Relaxed structures: amorphous Nb0.5Zr0.5O1.64N0.41 on 4H-SiC

The learned potential PET-MAD made the insulator by melting and quenching. DFT then relaxed each cell, the stacks only partly.

A cell of the glass alone (N15Nb17O54Zr17), relaxed in r2SCAN:
103
Lattice="11.1962 0.2917 -0.0306 0.2917 11.2192 -0.0875 -0.0306 -0.0875 11.2264" pbc="T T T"
N 1.123 7.418 0.136
Zr 5.036 4.697 0.208
O 9.177 6.981 0.265
N 6.209 1.896 0.351
O 3.336 5.885 0.435
Nb 10.574 8.396 0.384
O 8.507 9.565 0.418
Nb 1.911 2.831 0.639
Nb 7.262 7.783 0.743
O 0.995 4.541 0.899
Zr 2.982 7.761 0.92
O 3.624 3.208 1.09
O 9.626 4.174 1.058
O 6.01 6.519 1.108
Zr 7.217 11.183 1.12
O 8.525 1.132 1.174
Zr 7.859 2.976 1.173
O 6.362 9.158 1.786
O 6.099 4.098 1.86
O 10.741 8.985 2.107
O 5.065 0.293 2.235
O 0.724 2.258 2.159
O 1.354 10.385 2.281
Zr 11.019 4.676 2.656
N 2.581 7.762 2.96
O 8.178 7.862 3.056
N 7.721 2.835 3.295
O 7.702 10.978 3.313
Nb 0.67 0.684 3.357
O 2.647 1.04 3.517
O 9.137 5.342 3.542
N 0.213 6.33 3.452
Nb 1.009 8.759 3.526
O 10.05 0.628 3.745
Nb 5.795 3.808 3.692
Nb 4.366 0.627 3.854
Zr 6.81 9.243 3.872
O 1.698 4.129 4.141
O 4.487 5.225 4.1
Nb 9.612 7.167 4.124
O 10.526 3.452 4.253
Zr 2.276 6.12 4.339
N 5.163 2.252 4.617
Nb 8.611 3.626 4.629
O 10.45 8.955 4.59
O 1.398 10.334 4.699
N 4.996 10.292 4.962
Nb 8.666 0.209 5.063
N 6.887 4.58 5.126
O 6.183 7.506 5.15
O 0.874 1.509 5.293
O 1.546 7.779 5.279
N 8.054 9.712 5.563
Nb 0.914 3.474 5.83
Nb 5.368 5.913 5.841
N 8.174 1.97 5.932
N 9.228 7.044 6.05
O 3.529 6.359 6.115
O 0.903 5.371 6.314
N 10.277 11.272 6.382
Nb 0.923 -0.002 6.622
Zr 6.186 2.424 6.551
Zr 10.331 9.091 6.685
O 10.314 3.825 6.806
Zr 7.417 8.239 6.939
Nb 4.649 10.441 6.873
O 2.131 3.062 7.13
O 5.348 4.249 7.076
N 2.757 0.254 7.245
O 1.087 9.45 7.244
Zr 2.08 7.557 7.259
O 5.516 0.76 7.393
Zr 10.285 5.862 7.493
O 6.136 6.622 7.544
O 3.651 8.803 7.624
O 11.301 7.607 7.804
Zr 9.466 1.992 7.88
O 5.963 9.309 7.898
O 0.369 1.233 8.078
N 8.836 8.986 8.204
O 7.178 2.648 8.41
O 8.506 5.49 8.541
Zr 6.525 4.813 8.779
Zr 2.267 1.791 8.889
O 2.744 6.627 8.95
O 9 0.537 9.118
Zr 4.843 7.877 9.212
O 10.936 5.636 9.51
O 4.034 1.048 9.62
O 9.711 3.193 9.555
O 5.117 3.467 9.719
Nb 8.759 10.123 9.702
Nb 5.808 1.568 9.803
O 5.213 5.946 9.812
O 2.195 3.598 9.979
O 6.99 10.943 10.109
O 6.73 8.035 10.231
Zr 1.623 5.565 10.256
O 10.573 9.644 10.299
Nb 9.248 4.764 10.439
O 1.562 1.292 10.741
N 7.416 4.444 10.75
O 4.001 8.659 10.776

A cell of the glass alone (N15Nb17O54Zr17), relaxed in r2SCAN:
103
Lattice="11.4314 0.1676 0.4224 0.1676 11.2794 0.0179 0.4224 0.0179 11.1233" pbc="T T T"
N 4.171 1.604 0.246
O 1.788 6.907 0.348
Zr 6.386 8.974 0.629
Nb 5.912 1.387 0.921
Zr 1.86 1.864 0.905
N 11.182 5.182 0.858
O 6.046 3.759 1.023
O 4.993 7.591 1.02
Nb 5.158 5.74 1.211
O 6.141 10.85 1.273
Zr 8.857 6.727 1.415
Nb 1.79 5.321 1.478
O 9.233 11.351 1.496
O 8.455 4.479 1.617
O 10.645 8.061 1.641
O 7.736 8.243 1.86
N 3.623 5.175 2.017
O 9.773 2.402 2.071
N 0.974 3.45 2.263
Nb 10.39 4.235 2.344
O 5.868 1.845 2.776
O 1.059 6.32 2.844
O 0.335 0.742 2.876
O 6.395 5.689 2.89
O 1.645 9.314 2.977
Zr 7.017 3.605 3.108
O 2.656 1.532 3.221
O 9.771 5.995 3.184
Zr 9.624 0.613 3.307
Zr 11.496 8.317 3.437
Nb 0.547 2.446 3.893
O 10.037 9.972 3.999
O 8.152 1.959 4.079
Zr 2.354 10.742 4.054
Nb 4.318 1.739 4.169
N 4.653 11.163 4.291
N 10.427 3.763 4.418
N 5.356 3.591 4.486
N 5.504 7.864 4.573
O 7.908 4.458 4.732
Nb 6.56 6.336 4.842
O 10.703 7.794 5.195
Nb 5.566 9.612 5.247
O 7.392 10.058 5.199
O 10.326 1.44 5.316
Zr 9.979 5.762 5.335
N 8.173 7.085 5.341
O 3.281 9.401 5.435
O 0.599 5.469 5.487
O 1.12 11.129 5.507
O 1.334 2.669 5.552
Zr 9.098 9.001 5.693
Nb 8.909 2.896 5.752
N 3.927 2.128 6.092
Nb 5.306 3.472 6.331
O 5.719 5.493 6.52
O 7.009 2.628 6.702
O 9.426 4.338 6.736
Nb 10.864 0.58 7.004
O 1.416 8.209 6.966
O 10.273 10.248 7.025
Nb 0.698 6.355 7.103
Nb 3.101 8.965 7.24
N 5.282 9.438 7.193
Zr 2.171 2.73 7.424
O 9.261 1.759 7.477
O 8.336 8.584 7.61
O 0.78 1.113 7.808
N 10.362 6.674 7.797
O 4.026 4.075 7.99
O 0.921 4.224 7.983
O 3.655 7.309 7.987
O 7.515 11.089 8.326
Nb 6.785 9.389 8.443
Zr 5.04 6.035 8.465
O 2.899 10.421 8.457
Zr 7.427 1.753 8.627
O 6.553 7.192 8.744
O 5.414 1.539 8.87
O 2.892 1.846 9.134
O 1.087 6.397 9.128
Zr 8.691 7.099 9.125
O 8.929 5.024 9.282
O 6.659 3.743 9.38
Zr 1.196 11.272 9.632
Zr 4.148 0.118 9.709
O 10.369 0.305 9.823
Zr 10.996 5.019 9.911
Zr 4.441 3.264 9.953
O 0.845 9.261 10.007
O 5.573 9.822 9.999
O 7.956 8.82 10.132
O 4.848 5.319 10.389
O 9.897 3.316 10.603
N 10.186 6.969 10.599
Nb 0.611 7.551 10.619
N 7.848 1.861 10.817
Nb 8.027 4.087 10.752
N 0.536 1.435 11.011
O 2.805 11.231 11.066
O 2.79 3.635 11.15
O 7.627 6.036 11.201
Nb 10.026 1.394 11.309

A cell of the glass alone (N15Nb17O54Zr17), relaxed in r2SCAN:
103
Lattice="11.2171 -0.093 -0.1432 -0.093 11.2667 0.0035 -0.1432 0.0035 11.2687" pbc="T T T"
Nb 4.401 4.428 -0.052
Nb 9.646 0.658 0.159
Nb 9.744 8.195 0.265
Nb 2.363 8.657 0.342
O 3.378 10.315 0.542
O 9.265 2.562 0.612
O 5.294 2.825 0.627
O 6.046 0.509 0.841
O 7.914 8.541 0.751
O 10.291 10.068 0.806
O 2.76 2.45 0.889
Zr 4.202 0.993 1.327
O 7.534 5.096 1.375
O 10.426 7.265 1.7
N 0.536 3.541 1.802
O 4.034 4.871 1.799
O 3.246 7.694 1.857
N 9.871 0.762 2.195
O 1.515 9.438 2.23
Nb 10.097 2.895 2.278
Zr 6.877 8.485 2.524
Zr 2.53 3.629 2.684
O 9.524 4.7 2.782
O 5.113 9.258 2.784
Nb 0.121 10.831 2.814
O 1.833 5.628 2.878
N 1.387 0.864 3.01
O 7.112 1.607 3.066
N 5.894 6.656 3.121
O 3.681 11.181 3.13
O 4.119 2.264 3.161
Zr -0.033 6.045 3.293
Nb 4.04 6.298 3.289
Nb 3.262 9.289 3.257
Nb 7.509 5.356 3.373
O 8.269 7.284 3.564
O 6.182 4.125 3.701
O 7.896 9.854 3.686
Zr 8.567 0.592 3.848
O 9.701 2.416 4.254
Zr 5.884 2.337 4.473
N 10.988 7.531 4.527
N 3.497 7.778 4.541
N 10.475 10.462 4.538
Nb 2.866 1.022 4.569
O 2.051 2.92 4.552
O 3.629 4.951 4.552
Zr 9.275 8.584 4.768
O 8.306 4.91 5.006
N 2.404 10.098 5.068
N 0.207 5.127 5.246
O 7.272 0.929 5.444
O 4.438 1.233 5.492
Zr 9.845 3.822 5.867
Zr 2.096 4.372 5.991
O 1.614 1.016 6.117
Nb 0.631 10.634 6.095
Nb 2.771 8.401 6.266
Nb -0.005 6.804 6.444
O 6.46 3.114 6.481
O 2.02 6.493 6.568
O 9.303 8.012 6.625
N 0.978 8.862 6.948
O 0.518 3.305 7.021
O 3.449 3.253 7.113
O 9.804 5.506 7.069
Nb 7.488 1.395 7.248
N 9.157 2.241 7.328
O 7.667 10.804 7.611
O 3.924 8.619 7.729
O 4.979 5.882 7.765
O -0.148 11.089 7.854
O 3.524 0.156 7.961
Zr 5.96 4.218 8.145
Zr 11.027 1.946 8.261
Zr 8.948 6.856 8.447
O 5.969 1.615 8.528
Nb 3.547 1.949 8.467
O -0.133 7.212 8.501
O 7.593 5.306 8.617
O 7.07 7.869 8.566
Zr 0.142 9.17 8.967
Zr 5.148 7.384 9.056
O 1.894 2.147 9.273
Zr 7.548 9.813 9.286
O 4.467 3.468 9.453
O 10.882 3.487 9.523
N 9.4 8.915 9.571
Zr 3.749 10.292 9.613
O 5.577 9.503 9.77
O 1.785 9.905 9.835
N 7.14 3.375 10.213
O 4.259 0.977 10.265
N 7.905 0.44 10.389
O 10.956 1.055 10.365
O 3.471 7.987 10.371
Nb 6.256 1.67 10.572
N 5.522 5.797 10.578
O 8.979 6.43 10.55
O 2.436 4.738 10.752
Nb 7.422 5.135 10.791
Zr 1.05 3.285 10.991
O 0.471 8.18 11.031

A cell of the glass alone (N15Nb17O54Zr17), relaxed in r2SCAN:
103
Lattice="11.7956 -0.024 0.0002 -0.024 10.9344 -0.7624 0.0002 -0.7624 11.9211" pbc="T T T"
Nb 0.189 9.547 -0.532
O 5.092 7.987 -0.381
O 7.172 2.563 0.055
Zr 6.885 7.27 0.127
O 8.192 8.946 0.231
O 1.195 0.702 0.329
Zr 3.138 0.156 0.483
O 1.77 3.519 0.55
O 4.163 1.914 0.751
N 5.096 4.377 1.034
Nb 0.311 2.679 1.252
N -0.012 9.383 1.258
O 10.108 2.6 1.493
Nb 5.734 2.768 1.537
O 3.471 10.183 1.471
O 8.64 0.683 1.616
O 7.624 6.477 1.867
Zr 7.67 10.199 1.855
O 6.178 8.704 2.016
O 0.01 4.25 2.386
O 5.926 0.401 2.646
O 0.815 1.663 2.792
O 10.158 6.67 2.759
Nb 4.705 9.709 2.76
O 7.211 2.763 2.859
Zr 11.251 8.476 2.946
N 9.061 9.004 3.122
Zr 9.084 2.116 3.232
Nb 8.241 7.29 3.425
O 4.801 2.938 3.535
Nb 10.805 5.096 3.691
O 0.85 7.23 3.669
O 3.578 5.549 4.02
N 3.754 8.674 4.048
N 9.35 4.024 4.102
O 11.469 10.094 4.192
N 7.994 0.535 4.354
Nb 0.593 0.951 4.546
Zr 6.19 1.526 4.471
O 10.41 1.289 4.608
O 6.897 8.144 4.564
Nb 4.944 4.469 4.69
Zr 2.522 7.167 4.699
Zr 9.437 10.547 4.742
O 6.461 5.576 4.753
O 2.163 0.068 4.89
O 9.017 6.403 5.03
N 4.958 0.001 5.138
O 0.043 4.924 5.246
Nb 3.457 10.3 5.434
O 6.598 3.164 5.578
O 9.878 8.672 5.771
O 0.854 2.154 5.899
Zr 8.17 4.491 5.9
O 1.923 8.911 5.97
Nb 6.175 7.549 6.19
O 4.373 6.931 6.334
O 4.247 4.148 6.39
O 1.83 6.326 6.554
O 9.109 2.815 6.732
Nb 9.485 7.319 6.925
O 9.793 5.338 7.123
O 4.116 9.871 7.148
Zr 0.048 5.097 7.175
N 7.435 6.397 7.182
N 6.635 9.069 7.196
O 3.085 1.113 7.31
N 8.926 0.221 7.531
Zr 3.427 5.513 7.619
O 11.401 7.134 7.579
Zr 1.359 8.189 7.697
Zr 1.406 2.206 7.898
O 1.898 4.203 8.015
O 11.299 3.338 8.13
Nb 9.81 1.957 8.185
O 9.085 8.531 8.357
N 11.531 0.874 8.499
O 7.278 3.871 8.505
Nb 7.688 -0.566 8.8
O 2.671 7.158 8.816
Nb 6.821 5.65 8.992
O 4.932 5.973 9.018
O 6.287 0.812 9.073
O 0.853 9.473 9.144
Zr 4.133 0.553 9.152
N 2.131 1.378 9.794
O 8.828 1.942 9.861
O 3.98 10.186 9.894
O 8.082 10.231 9.959
O 4.682 2.552 10.071
N 7.818 6.824 10.084
Nb 0.55 0.452 10.163
Zr 6.736 2.716 10.17
Nb 9.131 8.314 10.383
Nb 3.467 6.872 10.634
N 10.759 7.467 10.644
O 10.451 10.036 10.84
O 6.656 4.68 10.875
N 2.995 5.205 11.061
O 11.25 1.621 11.328
O 2.188 8.249 11.282
Zr 3.554 3.286 11.637
Zr 9.217 0.797 11.776

A cell of the glass alone (N15Nb17O54Zr17), relaxed in r2SCAN:
103
Lattice="11.519 -0.4036 -0.1049 -0.4036 11.4145 -0.3802 -0.1049 -0.3802 11.5803" pbc="T T T"
Nb 7.359 8.154 -0.209
Nb 5.516 1.471 -0.092
N 10.073 1.333 0.335
Nb 10.98 8.97 0.286
O 1.2 1.166 0.367
O 4.926 3.274 0.583
N 1.229 8.544 0.625
N 7.342 1.32 0.76
O 7.589 10.021 0.751
N 4.835 0.149 0.92
N 9.498 7.841 0.916
O 2.714 4.374 0.98
Zr 3.225 9.704 1.015
N 8.777 4.27 1.346
Nb 10.02 5.876 1.289
Nb 8.817 2.434 1.633
Zr 2.087 6.339 1.581
Nb 11.429 0.628 1.664
N 10.571 10.231 1.786
O 3.543 7.745 1.869
O 7.035 7.846 1.972
O 5.046 9.66 2.167
O 2.23 10.934 2.174
Zr 6.581 -0.115 2.272
Nb 4.223 3.991 2.286
N 0.128 6.279 2.486
Zr 8.746 9.315 2.473
O 5.952 4.835 2.605
O 10.348 1.892 2.825
O 1.13 1.827 2.999
Zr 5.303 7.73 2.985
O 4.046 2.392 3.14
O 3.319 5.485 3.057
O 9.206 5.866 3.289
O 8.37 -0.299 3.407
N 7.934 2.649 3.417
Nb 7.678 4.545 3.422
Zr 2.756 0.956 3.934
O 6.093 0.576 4.149
O 8.884 8.519 4.243
Nb 10.976 5.87 4.335
Zr 0.093 2.544 4.721
O 11.121 4.12 4.726
O 5.841 6.557 4.654
N 5.145 8.943 4.791
O 2.148 2.828 4.939
Nb 8.155 1.016 5.119
O 3.669 -0.237 5.235
O 7.55 4.696 5.241
Nb 5.034 10.805 5.165
O 1.034 0.517 5.318
O 0.81 7.254 5.402
N 10.002 1.045 5.64
O 9.774 6.47 5.727
O 4.586 3.907 6.033
O 7.334 2.291 6.125
Nb 9.061 8.171 6.103
O 7.539 -0.46 6.156
Nb 5.384 7.555 6.158
O 3.478 7.235 6.298
N 10.279 9.603 6.418
O 7.25 8.454 6.636
Nb 11.379 0.003 6.663
Zr 2.777 3.391 6.717
Zr 6.342 4.03 6.761
O 1.611 5.125 6.79
O 0.482 2.675 6.91
Nb 1.782 6.98 7.094
O 3.377 1.58 7.381
N 5.372 -0.346 7.459
O 5.894 5.948 7.539
Zr 6.587 10.102 7.983
O 9.499 7.675 8.069
O 5.257 8.435 8.073
O 1.174 8.553 8.16
O 5.919 2.712 8.304
Zr 0.218 4.118 8.348
O 9.8 4.412 8.27
Nb 4.83 1.242 8.456
Zr 10.915 9.177 8.497
N 0.385 0.186 8.625
O 2.336 3.727 8.83
O 0.485 6.181 8.77
O 2.99 6.788 8.784
O 8.606 -0.267 9.102
Zr 4.922 6.723 9.229
Zr 9.852 6.038 9.298
O 6.006 0.144 9.873
O 7.228 9.07 9.93
O -0.002 3.031 9.971
O 4.754 4.875 10.016
O 3.921 1.731 10.131
O -0.332 8.033 10.15
Nb 1.624 7.527 10.217
O 8.027 6.457 10.309
Zr -0.073 1.15 10.397
N 10.201 9.933 10.441
O 2.997 8.779 10.55
Zr 3.313 3.773 10.571
Zr 8.607 -0.554 11.05
O 2.148 5.895 11.081
O 5.5 7.325 11.142
O 10.5 5.224 11.159

A cell of the glass alone (N15Nb17O54Zr17), relaxed in r2SCAN:
103
Lattice="11.5196 0.0463 -0.0805 0.0463 11.291 0.0338 -0.0805 0.0338 10.9802" pbc="T T T"
Zr 8.834 0.378 -0.035
Nb 10.885 6.304 -0.002
O 6.677 1.075 0.203
Zr 7.45 3.226 0.208
O 5.123 3.233 0.309
N 0.201 7.821 0.254
O 10.732 0.139 0.429
Nb 0.315 9.802 0.672
N 5.36 6.085 0.785
O 3.839 8.758 1.009
O 0.36 4.673 1.135
O 4.48 0.342 1.239
Zr 5.813 8.105 1.165
O 8.856 2.156 1.332
O 2.936 4.339 1.349
Zr 10.751 2.783 1.656
O 9.955 6.353 1.684
O 8.127 10.642 1.727
N 1.408 2.407 1.884
N 1.649 10.482 1.928
Nb 6.322 0.172 2.034
O 6.868 3.894 2.11
Zr 4.87 4.603 2.072
O 7.613 7.916 2.122
O 10.47 9.342 2.087
Nb 3.55 10.078 2.246
O 5.642 9.766 2.604
Nb 1.723 4.376 2.907
Nb 8.851 9.036 2.925
Nb 1.31 0.907 2.969
N 10.921 1.075 3.008
O 11.196 3.913 3.356
O 3.414 5.672 3.404
O 0.923 6.129 3.392
N 6.403 1.274 3.482
Zr 10.338 5.831 3.534
O 3.226 0.43 3.664
O 3.352 8.928 3.739
Zr 7.29 3.279 4.018
O 5.449 4.352 4.237
Zr 2.406 7.336 4.317
O 9.519 7.687 4.296
N 2.608 3.441 4.366
O 8.8 4.658 4.385
O 8.707 1.781 4.521
N 7.989 9.843 4.532
Nb 10.587 1.395 4.902
O 1.125 1.313 4.999
O 0.777 8.11 5.263
Zr 7.192 0.381 5.351
Zr 3.164 1.441 5.402
Nb 3.828 4.671 5.386
O 11.049 5.682 5.602
O 6.461 7.349 5.649
O 10.398 11.121 5.697
Nb 8.047 8.262 5.834
O 6.759 2.495 5.939
N 3.521 6.609 5.856
O 5.205 0.283 5.993
O 4.239 2.913 6.345
O 10.386 2.814 6.391
Nb 9.626 4.59 6.454
Nb 11.168 7.492 6.478
O 9.152 6.798 6.782
O 2.206 4.626 6.942
O 7.75 4.497 7.029
O 8.255 0.608 7.102
Zr 5.055 7.269 7.134
O 10.408 9.066 7.133
N 2.75 0.328 7.198
O 5.094 5.001 7.161
N 7.742 9.273 7.368
Nb 5.974 3.287 7.458
O 4.691 9.186 7.532
Nb 9.572 10.701 7.766
Nb 4.5 11.055 7.766
O 0.866 7.092 7.872
O 11.034 0.563 8.257
N 10.065 4.612 8.265
Nb 2.158 5.689 8.379
N 5.296 1.678 8.589
Zr 10.529 2.592 8.717
O 1.065 2.558 8.765
O 3.749 6.74 8.78
O 6.521 6.786 8.787
Zr 8.185 5.366 8.936
Zr 1.687 0.631 8.995
N 6.531 4.064 9.293
Zr 7.861 8.537 9.3
O 8.751 1.984 9.65
O 3.183 4.421 9.573
N 9.073 10.199 9.562
O 3.932 11.062 9.636
O 0.813 5.326 9.772
O 9.218 7.059 9.8
Zr 4.968 5.361 9.857
O 1.133 10.301 10.068
Nb 4.636 1.464 10.397
O 2.736 1.817 10.46
O 6.451 9.039 10.604
O 11.145 2.773 10.652
Zr 1.561 3.578 10.76
O 8.705 4.647 10.785
